Relaxed structures: Fm-3m KF(100) on Pm-3m SrTiO3(100)

5 cells of KF(100) on 5 of SrTiO3(100), with [03-1] along [012]; the film is strained by +4.6% and +4.6% in the plane and −1.5% along its normal. The learned potential PET-MAD placed the film on the substrate, for up to three pairs of terminations. DFT then relaxed up to 6 Å on each side of the interface, with the rest of the substrate held and the rest of the film rigid, and the same atoms of each slab alone.

The interface (35 F, 35 K, 75 O, 25 Sr and 25 Ti atoms), relaxed in r2SCAN+rVV10:
195
Lattice="3.902 7.804 0 -7.804 3.902 0 0 0 50.4" pbc="T T F"
O -1.954 1.948 7.603
O -5.856 5.85 7.603
O -1.954 5.85 7.603
O 1.948 5.85 7.603
O -1.954 9.752 7.603
Sr -7.8 3.904 7.811
Sr -3.898 3.904 7.811
Sr 0.004 3.904 7.811
Sr -3.898 7.806 7.811
Sr 0.004 7.806 7.811
O -0.001 1.949 9.549
Ti -1.95 1.952 9.503
O -5.854 3.9 9.548
O -1.952 3.9 9.548
O 1.95 3.9 9.548
Ti -5.852 5.854 9.503
O -3.903 5.851 9.549
Ti -1.95 5.854 9.503
O -0.001 5.851 9.549
Ti 1.952 5.854 9.503
O -1.952 7.802 9.548
O 1.95 7.802 9.548
O -3.903 9.753 9.549
Ti -1.95 9.756 9.503
O -0.001 9.753 9.549
O -1.952 1.949 11.514
O -5.854 5.851 11.514
O -1.952 5.851 11.514
O 1.95 5.851 11.514
O -1.952 9.753 11.514
Sr -7.802 3.903 11.556
Sr -3.9 3.903 11.556
Sr 0.002 3.903 11.556
Sr -3.9 7.805 11.556
Sr 0.002 7.805 11.556
O -3.902 1.951 13.449
Ti -1.951 1.951 13.449
O 0 1.951 13.449
O -5.853 3.902 13.449
O -1.951 3.902 13.449
O 1.951 3.902 13.449
Ti -5.853 5.853 13.449
O -3.902 5.853 13.449
Ti -1.951 5.853 13.449
O 0 5.853 13.449
Ti 1.951 5.853 13.449
O -1.951 7.804 13.449
O 1.951 7.804 13.449
O -3.902 9.755 13.449
Ti -1.951 9.755 13.449
Sr 0 0 15.4
O -1.951 1.951 15.4
Sr -3.902 3.902 15.4
Sr 0 3.902 15.4
O -5.853 5.853 15.4
O -1.951 5.853 15.4
O 1.951 5.853 15.4
Sr -3.902 7.804 15.4
Sr 0 7.804 15.4
O -1.951 9.755 15.4
O -3.902 1.951 17.351
Ti -1.951 1.951 17.351
O 0 1.951 17.351
O -5.853 3.902 17.351
O -1.951 3.902 17.351
O 1.951 3.902 17.351
Ti -5.853 5.853 17.351
O -3.902 5.853 17.351
Ti -1.951 5.853 17.351
O 0 5.853 17.351
Ti 1.951 5.853 17.351
O -1.951 7.804 17.351
O 1.951 7.804 17.351
O -3.902 9.755 17.351
Ti -1.951 9.755 17.351
Sr 0 0 19.302
O -1.951 1.951 19.302
Sr -3.902 3.902 19.302
Sr 0 3.902 19.302
O -5.853 5.853 19.302
O -1.951 5.853 19.302
O 1.951 5.853 19.302
Sr -3.902 7.804 19.302
Sr 0 7.804 19.302
O -1.951 9.755 19.302
O 0.012 1.942 21.247
Ti -1.972 1.97 21.244
O -5.842 3.896 21.244
O -1.94 3.895 21.237
O -3.894 5.846 21.244
Ti -5.873 5.87 21.232
Ti -1.973 5.868 21.245
Ti 1.931 5.87 21.244
O -5.844 7.795 21.247
O 1.961 7.797 21.249
O -3.893 9.747 21.236
Ti -1.974 9.773 21.244
O 0.01 5.846 21.251
O -1.94 7.796 21.252
O 0.009 9.747 21.251
Sr -0.026 0.019 23.232
O -1.931 1.952 23.195
Sr -3.923 3.921 23.235
Sr -0.027 3.926 23.233
O -5.833 5.836 23.2
O -1.943 5.823 23.197
O 1.982 5.836 23.196
Sr -3.922 7.829 23.234
Sr -0.025 7.826 23.224
O -1.953 9.749 23.198
O 0.027 1.925 25.123
Ti -2.016 2 25.1
O -5.826 3.873 25.133
O -1.93 3.874 25.13
O -3.871 5.838 25.132
O 0.032 5.831 25.091
Ti -5.902 5.901 25.077
Ti -1.993 5.907 25.104
Ti 1.899 5.915 25.099
O -5.837 7.78 25.123
O -1.931 7.775 25.089
O 1.974 7.786 25.093
O -3.875 9.736 25.132
O 0.02 9.736 25.09
Ti -2.002 9.795 25.105
K -0.004 3.8 27.082
K -7.714 3.925 27.086
K -3.909 4.012 27.102
F -5.841 5.845 27.149
F -1.851 5.854 27.145
K -4.023 7.82 27.1
K -0.001 7.806 27.079
F -1.924 9.658 27.145
F -2.018 1.923 27.152
F 1.947 5.924 27.153
K -3.174 2.546 29.781
F -0.594 2.594 29.792
F -3.201 5.134 29.796
K -0.614 5.186 29.795
K -5.804 5.816 29.794
K 2.636 7.091 29.792
F 0.053 7.767 29.79
F -5.117 8.414 29.789
K -2.528 8.434 29.784
F -2.577 11.021 29.8
K -0.725 2.302 32.37
F -3.456 2.692 32.37
F -0.335 5.033 32.37
K -3.066 5.423 32.37
F -5.797 5.814 32.37
F 2.787 7.374 32.37
K 0.056 7.765 32.37
F -2.676 8.155 32.37
K -5.407 8.545 32.37
K -2.285 10.886 32.37
F -0.725 2.302 34.967
K -3.456 2.692 34.967
K -0.335 5.033 34.967
F -3.066 5.423 34.967
K -5.797 5.814 34.967
K 2.787 7.374 34.967
F 0.056 7.765 34.967
K -2.676 8.155 34.967
F -5.407 8.545 34.967
F -2.285 10.886 34.967
K -0.725 2.302 37.565
F -3.456 2.692 37.565
F -0.335 5.033 37.565
K -3.066 5.423 37.565
F -5.797 5.814 37.565
F 2.787 7.374 37.565
K 0.056 7.765 37.565
F -2.676 8.155 37.565
K -5.407 8.545 37.565
K -2.285 10.886 37.565
F -0.73 2.302 40.183
K -3.446 2.7 40.171
K -0.324 5.041 40.171
F -3.071 5.424 40.183
K -5.787 5.822 40.171
K 2.797 7.382 40.171
F 0.051 7.765 40.183
K -2.666 8.163 40.171
F -5.412 8.545 40.183
F -2.291 10.886 40.183
K -0.725 2.302 42.773
F -3.459 2.689 42.755
F -0.337 5.03 42.755
K -3.066 5.423 42.773
F -5.8 5.811 42.755
F 2.785 7.372 42.755
K 0.055 7.765 42.773
F -2.678 8.152 42.755
K -5.407 8.545 42.773
K -2.286 10.886 42.773

The strained slab of Fm-3m KF(100) alone (35 F and 35 K atoms), relaxed in r2SCAN+rVV10:
70
Lattice="3.902 7.804 0 -7.804 3.902 0 0 0 28.8" pbc="T T F"
K -0.705 2.285 6.588
F -3.443 2.68 6.608
F -0.322 5.015 6.608
K -3.047 5.414 6.589
F -5.783 5.797 6.607
F 2.8 7.357 6.609
K 0.073 7.752 6.593
F -2.659 8.14 6.608
K -5.387 8.536 6.587
K -2.266 10.874 6.596
F -0.713 2.29 9.187
K -3.443 2.682 9.197
K -0.322 5.013 9.199
F -3.056 5.411 9.187
K -5.784 5.801 9.198
K 2.8 7.357 9.199
F 0.067 7.752 9.185
K -2.659 8.131 9.198
F -5.399 8.529 9.186
F -2.275 10.87 9.188
K -0.702 2.287 11.809
F -3.433 2.677 11.809
F -0.312 5.018 11.809
K -3.043 5.408 11.809
F -5.775 5.798 11.809
F 2.81 7.359 11.809
K 0.078 7.749 11.809
F -2.653 8.139 11.809
K -5.384 8.53 11.809
K -2.263 10.871 11.809
F -0.702 2.287 14.407
K -3.433 2.677 14.407
K -0.312 5.018 14.407
F -3.043 5.408 14.407
K -5.775 5.798 14.407
K 2.81 7.359 14.407
F 0.078 7.749 14.407
K -2.653 8.139 14.407
F -5.384 8.53 14.407
F -2.263 10.871 14.407
K -0.702 2.287 17.005
F -3.433 2.677 17.005
F -0.312 5.018 17.005
K -3.043 5.408 17.005
F -5.775 5.798 17.005
F 2.81 7.359 17.005
K 0.078 7.749 17.005
F -2.653 8.139 17.005
K -5.384 8.53 17.005
K -2.263 10.871 17.005
F -0.707 2.287 19.623
K -3.423 2.685 19.61
K -0.302 5.026 19.61
F -3.048 5.409 19.623
K -5.765 5.806 19.61
K 2.82 7.367 19.61
F 0.073 7.75 19.623
K -2.643 8.147 19.61
F -5.389 8.53 19.623
F -2.268 10.871 19.623
K -0.702 2.287 22.213
F -3.436 2.674 22.195
F -0.314 5.015 22.195
K -3.044 5.408 22.213
F -5.777 5.795 22.195
F 2.807 7.356 22.195
K 0.078 7.749 22.213
F -2.656 8.137 22.195
K -5.385 8.53 22.213
K -2.263 10.871 22.213

The interface (35 F, 35 K, 75 O, 25 Sr and 25 Ti atoms), relaxed in r2SCAN+rVV10:
195
Lattice="3.902 7.804 0 -7.804 3.902 0 0 0 50.4" pbc="T T F"
Ti -2.012 1.904 7.448
O -3.856 1.98 7.36
O 0.046 1.979 7.36
O -5.815 3.937 7.354
O -1.913 3.937 7.354
Ti -5.914 5.806 7.448
Ti -2.012 5.806 7.448
Ti 1.89 5.806 7.448
O -3.856 5.881 7.36
O 0.046 5.881 7.36
O -5.815 7.839 7.354
O -1.913 7.839 7.354
O 1.989 7.839 7.354
Ti -2.012 9.708 7.448
O -3.856 9.783 7.36
Sr -3.937 3.886 9.188
Sr -0.035 3.886 9.188
Sr -3.937 7.787 9.188
Sr -0.035 7.787 9.188
Sr 3.867 7.787 9.188
O -1.932 1.957 9.289
O -5.834 5.859 9.289
O -1.932 5.859 9.289
O 1.97 5.859 9.289
O -1.932 9.761 9.289
O -3.88 1.952 11.239
O 0.022 1.952 11.239
O -5.825 3.902 11.24
O -1.923 3.902 11.24
O -3.88 5.854 11.239
O 0.022 5.854 11.239
O -5.825 7.804 11.24
O -1.923 7.804 11.24
O 1.979 7.804 11.24
O -3.88 9.756 11.239
Ti -1.994 1.948 11.256
Ti -5.896 5.85 11.256
Ti -1.994 5.85 11.256
Ti 1.908 5.85 11.256
Ti -1.994 9.752 11.256
Sr 0 0 13.178
O -1.951 1.951 13.178
Sr -3.902 3.902 13.178
Sr 0 3.902 13.178
O -5.853 5.853 13.178
O -1.951 5.853 13.178
O 1.951 5.853 13.178
Sr -3.902 7.804 13.178
Sr 0 7.804 13.178
O -1.951 9.755 13.178
O -3.902 1.951 15.129
Ti -1.951 1.951 15.129
O 0 1.951 15.129
O -5.853 3.902 15.129
O -1.951 3.902 15.129
O 1.951 3.902 15.129
Ti -5.853 5.853 15.129
O -3.902 5.853 15.129
Ti -1.951 5.853 15.129
O 0 5.853 15.129
Ti 1.951 5.853 15.129
O -1.951 7.804 15.129
O 1.951 7.804 15.129
O -3.902 9.755 15.129
Ti -1.951 9.755 15.129
Sr 0 0 17.08
O -1.951 1.951 17.08
Sr -3.902 3.902 17.08
Sr 0 3.902 17.08
O -5.853 5.853 17.08
O -1.951 5.853 17.08
O 1.951 5.853 17.08
Sr -3.902 7.804 17.08
Sr 0 7.804 17.08
O -1.951 9.755 17.08
O -3.902 1.951 19.031
Ti -1.951 1.951 19.031
O 0 1.951 19.031
O -5.853 3.902 19.031
O -1.951 3.902 19.031
O 1.951 3.902 19.031
Ti -5.853 5.853 19.031
O -3.902 5.853 19.031
Ti -1.951 5.853 19.031
O 0 5.853 19.031
Ti 1.951 5.853 19.031
O -1.951 7.804 19.031
O 1.951 7.804 19.031
O -3.902 9.755 19.031
Ti -1.951 9.755 19.031
Sr -3.9 3.899 20.941
Sr -0.002 3.905 20.941
Sr -3.899 7.806 20.941
Sr 0 7.804 20.936
Sr 3.899 7.802 20.941
O -1.95 1.958 20.975
O -1.952 5.846 20.975
O -5.853 5.853 20.973
O 1.958 5.852 20.975
O -1.958 9.756 20.975
O -3.903 1.953 22.918
O -0.002 1.954 22.931
O -5.856 3.9 22.931
O -1.951 3.902 22.949
O -3.899 5.85 22.931
O 0.001 5.851 22.919
O -5.849 7.807 22.931
O -1.953 7.803 22.918
O 1.953 7.805 22.919
O -3.902 9.755 22.949
Ti -1.954 1.952 22.968
Ti -5.853 5.853 22.954
Ti -1.948 5.853 22.968
Ti 1.952 5.856 22.968
Ti -1.951 9.752 22.968
Sr -7.779 3.912 24.715
Sr -3.911 3.927 24.715
Sr 0.01 3.878 24.715
Sr -3.926 7.795 24.715
Sr 0.001 7.804 24.671
O -1.968 1.93 24.894
O -5.852 5.853 24.868
O -1.933 5.875 24.895
O 1.929 5.87 24.895
O -1.929 9.737 24.894
F 0.002 7.805 27.243
F -0.08 3.692 27.256
F -7.593 3.822 27.255
F -3.82 4.112 27.256
F -4.111 7.886 27.258
K -2.204 2.035 27.403
K -1.694 5.77 27.402
K -5.851 5.852 27.381
K 2.035 6.107 27.403
K -2.033 9.5 27.402
F -3.237 2.599 30
K -0.612 2.619 29.987
K -6.507 3.28 29.991
K -3.272 5.187 29.991
F -0.648 5.206 30
F -5.844 5.852 30.05
F 2.609 7.144 30.001
K 0.011 7.803 29.996
K -5.173 8.423 29.988
F -2.587 8.458 30
F -0.77 2.34 32.583
K -3.502 2.73 32.583
F -6.233 3.121 32.583
K -0.38 5.071 32.583
F -3.111 5.462 32.583
K -5.843 5.852 32.583
K 2.742 7.413 32.583
F 0.01 7.803 32.583
K -2.721 8.193 32.583
F -5.452 8.583 32.583
K -0.77 2.34 35.181
F -3.502 2.73 35.181
K -6.233 3.121 35.181
F -0.38 5.071 35.181
K -3.111 5.462 35.181
F -5.843 5.852 35.181
F 2.742 7.413 35.181
K 0.01 7.803 35.181
F -2.721 8.193 35.181
K -5.452 8.583 35.181
F -0.77 2.34 37.779
K -3.502 2.73 37.779
F -6.233 3.121 37.779
K -0.38 5.071 37.779
F -3.111 5.462 37.779
K -5.843 5.852 37.779
K 2.742 7.413 37.779
F 0.01 7.803 37.779
K -2.721 8.193 37.779
F -5.452 8.583 37.779
K -0.76 2.348 40.384
F -3.507 2.731 40.397
K -6.223 3.128 40.384
F -0.385 5.072 40.397
K -3.101 5.47 40.384
F -5.848 5.852 40.397
F 2.737 7.413 40.397
K 0.02 7.811 40.384
F -2.726 8.193 40.397
K -5.442 8.591 40.384
F -0.773 2.337 42.969
K -3.502 2.73 42.987
F -6.235 3.118 42.969
K -0.38 5.071 42.987
F -3.114 5.459 42.969
K -5.843 5.852 42.987
K 2.741 7.413 42.987
F 0.008 7.8 42.969
K -2.721 8.193 42.987
F -5.455 8.58 42.969
